Relaxed structures: amorphous Co77Zr18Al5

A learned potential made each cell by melting and quenching, and DFT then relaxed it at 0 K.

A cell of the glass, with its volume free (5 Al, 77 Co and 18 Zr atoms), relaxed in r2SCAN:
100
Lattice="10.9222 0 0 0 10.9222 0 0 0 10.9222" pbc="T T T"
Co 9.437 9.979 0.042
Co 2.63 8.641 0.084
Co 3.821 6.531 0.341
Co 9.222 3.768 0.39
Zr 4.87 3.913 0.386
Co 6.224 6.753 0.488
Co 4.686 10.598 0.515
Co 8.788 7.764 0.675
Co 0.13 0.376 1.148
Co 2.312 10.583 1.125
Co 0.063 2.693 1.207
Co 0.321 8.781 1.228
Co 8.712 1.127 1.401
Co 3.86 1.78 1.454
Zr 1.995 4.519 1.602
Co 8.437 5.607 1.596
Co 10.827 6.45 1.845
Zr 7.046 9.745 1.783
Co 4.394 8.431 1.95
Co 2.205 7.438 2.028
Al 6.19 1.732 2.078
Co 6.377 4.587 2.342
Co 1.776 1.782 2.424
Co 8.297 3.139 2.503
Co 4.185 5.805 2.561
Co 9.561 10.024 2.585
Co 10.281 4.395 2.748
Co 9.157 7.565 2.946
Zr 6.531 7.154 3.12
Co 10.322 1.664 3.174
Co 0.938 10.505 3.194
Zr 3.809 10.815 3.263
Zr 3.999 3.13 3.718
Co 1.587 6.037 3.705
Co 7.835 0.896 3.779
Co 8.144 5.272 3.942
Co 2.338 8.738 3.898
Co 0.021 8.386 4.1
Co 5.85 9.593 4.157
Co 1.084 3.651 4.27
Co 6.649 3.335 4.41
Co 4.071 7.403 4.361
Co 8.178 9.209 4.41
Co 5.482 5.378 4.607
Co 10.412 5.844 4.597
Co 1.484 1.43 4.718
Co 5.653 1.202 4.839
Zr 10.008 0.053 5.15
Zr 9.302 3.272 5.121
Co 3.137 5.171 5.098
Co 8.756 7.222 5.279
Co 3.525 0.983 5.579
Co 1.537 10.161 5.61
Co 6.336 7.843 5.651
Zr 1.545 7.248 6.131
Co 2.594 3.049 6.315
Zr 4.012 9.406 6.329
Co 4.901 3.824 6.39
Co 0.687 4.681 6.385
Zr 7.098 10.555 6.419
Co 7.105 2.56 6.546
Co 10.332 8.757 6.503
Zr 7.105 5.469 6.635
Co 4.513 6.551 6.599
Al 0.304 2.15 6.85
Co 9.845 6.224 7.138
Co 9.027 1.369 7.193
Co 8.227 8.223 7.376
Co 2.915 5.099 7.479
Zr 4.865 1.405 7.645
Co 2.126 0.842 7.709
Co 1.729 9.325 7.801
Co 10.781 10.698 7.758
Al 5.912 7.985 8.068
Co 1.468 3.428 8.43
Zr 9.248 4.002 8.436
Co 0.737 5.723 8.59
Co 8.618 10.25 8.595
Co 7.336 1.465 8.673
Co 3.93 3.396 8.768
Co 6.361 3.557 8.755
Zr 3.007 7.455 8.807
Co 5.937 10.274 8.893
Al 5.192 5.647 9.026
Co 7.923 6.507 9.045
Zr 10.553 8.19 9.191
Al 3.502 10.282 9.275
Zr 10.046 1.432 9.778
Co 2.679 4.955 9.922
Co 7.502 8.657 9.931
Co 1.026 10.353 9.984
Co 5.307 1.521 10.242
Zr 2.31 1.872 10.385
Co 0.439 4.132 10.367
Co 9.808 5.886 10.402
Co 7.311 4.908 10.527
Co 5.118 8.542 10.466
Co 7.34 0.17 10.59
Co 7.409 2.54 10.802
Co 1.228 6.637 10.844

A cell of the glass, with its volume free (5 Al, 77 Co and 18 Zr atoms), relaxed in r2SCAN:
100
Lattice="10.9218 0 0 0 10.9218 0 0 0 10.9218" pbc="T T T"
Co 6.774 5.633 0.073
Al 9.162 9.507 0.138
Co 9.201 5.011 0.166
Co 2.426 8.338 0.225
Co 2.901 10.664 0.209
Co 7.315 0.256 0.362
Zr 0.807 3.958 0.436
Co 5.016 1.065 0.494
Co 2.919 2.184 0.48
Zr 7.166 3.031 0.465
Co 9.587 1.62 0.556
Co 0.585 9.845 0.821
Co 2.637 5.86 0.974
Co 8.508 7.292 1.114
Co 4.962 9.533 1.32
Al 1.014 1.188 1.728
Co 6.292 7.344 2.004
Co 9.385 3.422 2.051
Co 9.562 10.834 2.128
Zr 5.006 5.061 2.155
Co 7.871 5.38 2.203
Co 7.551 9.557 2.189
Co 10.29 5.927 2.32
Co 3.619 7.512 2.268
Co 1.144 7.785 2.348
Co 2.595 9.597 2.344
Co 3.583 0.699 2.385
Co 5.296 2.498 2.42
Co 9.963 8.56 2.439
Co 7.869 1.477 2.634
Co 2.936 3.17 2.597
Co 5.896 0.288 2.859
Co 0.578 3.456 3.093
Co 0.558 10.289 3.389
Co 7.136 3.645 3.475
Zr 1.91 5.579 3.505
Co 10.182 1.627 3.559
Zr 5.371 8.863 3.846
Co 1.694 1.565 4
Zr 8.3 7.531 4.097
Co 6.516 5.76 4.322
Co 4.277 6.572 4.267
Co 4.056 1.773 4.398
Zr 9.503 4.614 4.468
Co 2.241 8.118 4.463
Co 10.82 6.963 4.562
Co 6.385 1.866 4.67
Co 4.807 4.038 4.712
Al 2.858 10.452 4.672
Zr 8.463 10.567 4.803
Co 8.675 2.226 5.142
Al 2.518 3.521 5.328
Co 0.166 9.079 5.297
Co 5.269 10.901 5.422
Co 0.297 0.466 5.577
Co 0.223 2.736 5.659
Co 0.594 5.146 6.113
Co 2.827 5.797 6.091
Co 6.721 9.184 6.233
Co 2.525 1.36 6.341
Co 5.233 6 6.332
Zr 7.087 4.035 6.45
Zr 3.972 8.362 6.445
Co 7.192 7.012 6.612
Co 9.199 8.314 6.567
Co 4.897 2.041 6.716
Co 9.398 5.994 6.742
Co 7.013 1.089 6.93
Co 1.959 10.068 6.973
Co 9.38 1.325 7.163
Co 9.743 3.668 7.27
Co 4.184 4.102 7.346
Co 10.442 10.113 7.34
Zr 1.001 7.432 7.51
Co 5.068 10.485 7.658
Co 0.701 1.289 7.891
Zr 1.631 3.857 8.146
Co 3.727 6.345 8.218
Co 5.731 8.054 8.354
Zr 7.733 10.021 8.505
Co 6.085 3.183 8.585
Co 5.96 5.527 8.608
Zr 3.316 1.064 8.875
Co 10.533 5.392 8.864
Co 3.296 8.797 8.932
Co 10.048 8.6 9.027
Co 8.158 1.878 9.076
Co 8.208 4.28 9.055
Zr 8.186 6.907 9.12
Co 5.954 1.081 9.285
Al 1.18 9.92 9.357
Co 9.955 0.332 9.478
Co 10.198 2.908 9.452
Co 2.136 6.048 9.73
Co 5.115 9.939 9.962
Zr 4.189 4.047 10.219
Co 1.032 1.4 10.259
Zr 4.718 7.167 10.646
Zr 0.09 7.129 10.905
Co 6.871 8.6 10.886

A cell of the glass, with its volume free (5 Al, 77 Co and 18 Zr atoms), relaxed in r2SCAN:
100
Lattice="10.8963 0 0 0 10.8963 0 0 0 10.8963" pbc="T T T"
Co 0.473 6.143 0.227
Co 2.731 10.743 0.266
Co 4.819 0.895 0.362
Zr 2.107 8.193 0.406
Co 6.053 3.215 0.56
Zr 5.002 8.943 0.649
Co 10.059 1.928 0.717
Zr 8.885 6.379 0.975
Co 7.323 1.449 1.075
Co 8.589 3.743 1.138
Co 0.269 10.382 1.058
Zr 0.983 3.61 1.241
Co 4.347 6.518 1.2
Co 6.391 5.335 1.691
Co 2.755 1.641 1.805
Co 9.006 9.043 1.804
Co 6.884 10.221 1.806
Co 2.161 6.077 1.984
Co 9.12 0.463 2.204
Co 6.878 7.644 2.24
Co 0.37 7.844 2.22
Zr 4.027 3.946 2.396
Co 5.351 1.561 2.499
Co 4.123 10.583 2.464
Co 10.738 5.408 2.675
Co 1.892 10.169 2.657
Co 0.55 1.307 2.768
Co 7.046 3.269 2.771
Co 3.049 8.138 2.87
Co 9.796 3.12 3.223
Co 8.39 5.135 3.42
Co 10.501 9.981 3.389
Co 7.375 1.145 3.618
Co 4.506 6.456 3.576
Co 5.26 8.813 3.556
Zr 9.442 7.387 4.037
Co 1.4 3.155 4.123
Al 3.327 1.56 4.205
Al 7.648 9.661 4.205
Al 6.144 4.89 4.34
Co 9.503 0.983 4.384
Zr 1.955 5.752 4.456
Co 6.813 7.202 4.518
Al 1.193 8.605 4.501
Co 5.675 2.548 4.647
Co 3.26 9.925 4.643
Co 5.337 0.1 4.813
Co 1.243 0.4 5.025
Co 8.07 3.24 4.989
Co 10.279 4.854 5.017
Co 3.842 3.946 5.227
Co 3.405 7.774 5.336
Co 4.81 6.017 6.032
Zr 10.477 2.484 6.109
Zr 10.073 9.998 6.086
Zr 7.353 1.007 6.35
Zr 8.014 5.695 6.41
Co 8.356 8.255 6.358
Zr 5.688 8.65 6.38
Co 2.343 2.384 6.45
Co 3.321 0.146 6.578
Co 4.662 1.975 6.628
Co 1.387 4.515 6.642
Co 6.2 3.807 6.711
Zr 0.026 6.924 6.845
Co 1.76 9.145 6.79
Co 2.899 6.898 7.405
Al 1.104 0.653 7.736
Co 8.337 3.089 7.675
Co 5.429 10.834 7.784
Co 10.21 4.475 7.887
Co 9.33 0.616 8.005
Zr 3.769 4.37 8.018
Co 7.666 9.798 8.149
Co 5.708 6.311 8.153
Co 9.857 8.849 8.504
Co 7.808 7.411 8.622
Co 3.267 1.45 8.792
Co 1.499 3.144 8.774
Zr 3.362 9.626 8.821
Co 1.28 5.484 8.932
Zr 5.808 2.161 9.035
Co 1.176 7.775 8.973
Co 5.783 8.611 9.036
Co 10.334 2.267 9.073
Co 9.866 6.475 9.246
Zr 7.499 4.78 9.489
Co 3.914 6.975 9.572
Co 0.741 10.054 9.557
Co 8.198 2.305 9.99
Co 6.428 10.704 10.046
Co 10.038 4.263 10.251
Co 4.94 4.865 10.432
Zr 9.074 10.743 10.395
Co 1.149 1.357 10.451
Co 3.393 2.857 10.636
Co 6.264 6.783 10.604
Co 2.69 5.146 10.727
Co 7.68 8.588 10.721
Co 10.344 8.341 10.8

A cell of the glass, with its volume free (5 Al, 77 Co and 18 Zr atoms), relaxed in r2SCAN:
100
Lattice="10.907 0 0 0 10.907 0 0 0 10.907" pbc="T T T"
Zr 8.604 2.916 0.021
Co 4.642 5.507 0.18
Co 1.887 2.57 0.548
Zr 9.148 8.054 0.572
Co 7.023 10.004 0.609
Co 3.666 7.773 0.66
Zr 2.122 10.643 0.696
Al 4.415 1.549 0.844
Co 10.788 3.948 0.921
Zr 2.176 5.29 1.135
Zr 6.16 7.517 1.165
Co 4.613 9.833 1.257
Co 10.724 1.587 1.503
Co 8.39 5.247 1.54
Al 1.117 8.089 1.473
Co 8.382 0.921 1.805
Co 10.419 10.183 1.811
Co 4.239 3.776 1.938
Co 10.477 6.1 1.888
Co 6.64 2.798 1.999
Co 6.192 5.066 2.132
Co 6.173 0.585 2.4
Co 4.177 6.134 2.611
Co 8.136 9.585 2.643
Al 9.18 3.246 2.851
Zr 2.085 2.127 3.022
Al 3.501 8.376 2.999
Co 3.925 0.012 3.117
Co 7.896 7.126 3.115
Co 0.623 4.25 3.203
Co 5.948 9.188 3.174
Co 1.49 6.608 3.391
Co 4.709 2.225 3.683
Zr 10.149 8.079 3.802
Zr 1.418 10.151 3.804
Co 2.912 4.565 3.885
Co 7.565 4.858 4.05
Co 9.815 5.528 4.126
Zr 9.327 0.665 4.271
Co 7.074 2.573 4.308
Co 5.205 4.499 4.31
Co 3.287 6.754 4.875
Zr 5.786 7.209 4.882
Co 10.549 3.096 4.959
Co 7.976 8.975 5.02
Zr 6.106 0.041 5.07
Co 3.974 9.429 5.118
Co 3.248 0.837 5.223
Co 0.844 1.171 5.434
Co 1.471 8.085 5.456
Co 2.475 3.077 5.619
Co 8.149 6.566 5.624
Co 10.442 9.799 5.755
Zr 1.21 5.457 5.885
Co 6.758 4.643 6.327
Co 9.386 4.624 6.289
Al 7.982 2.333 6.507
Zr 4.971 2.688 6.503
Co 4.111 5.291 6.506
Co 10.143 7.335 6.509
Co 1.799 10.077 6.521
Co 8.17 10.634 6.733
Co 10.142 1.34 7.004
Co 5.993 9.262 7.12
Zr 3.61 8.084 7.227
Co 2.132 1.32 7.347
Co 0.595 3.287 7.257
Co 8.006 8.213 7.299
Co 4.146 10.898 7.273
Co 6.077 6.608 7.537
Co 6.381 0.725 7.904
Co 2.819 3.408 8.039
Co 0.963 7.852 8.019
Co 8.18 5.684 8.083
Co 10.715 5.585 8.174
Zr 10.192 9.916 8.2
Co 9.446 3.531 8.392
Co 7.079 3.266 8.633
Co 8.555 1.25 8.743
Co 5.168 4.679 8.65
Co 2.068 10.158 8.779
Zr 2.6 5.777 8.932
Co 9.591 7.487 8.954
Co 5 2.114 9.128
Co 7.636 9.965 9.162
Co 3.003 1.216 9.542
Zr 0.37 1.611 9.55
Co 4.892 7.181 9.493
Co 7.168 7.75 9.468
Co 0.752 4.154 9.741
Zr 4.877 10.001 9.683
Co 2.395 8.22 9.867
Co 9.416 5.399 10.249
Co 3.515 3.587 10.263
Co 7.065 5.517 10.394
Co 0.464 6.709 10.376
Co 0.285 9.211 10.361
Co 6.753 1.183 10.482
Co 9.284 10.903 10.726
Co 5.88 3.523 10.82
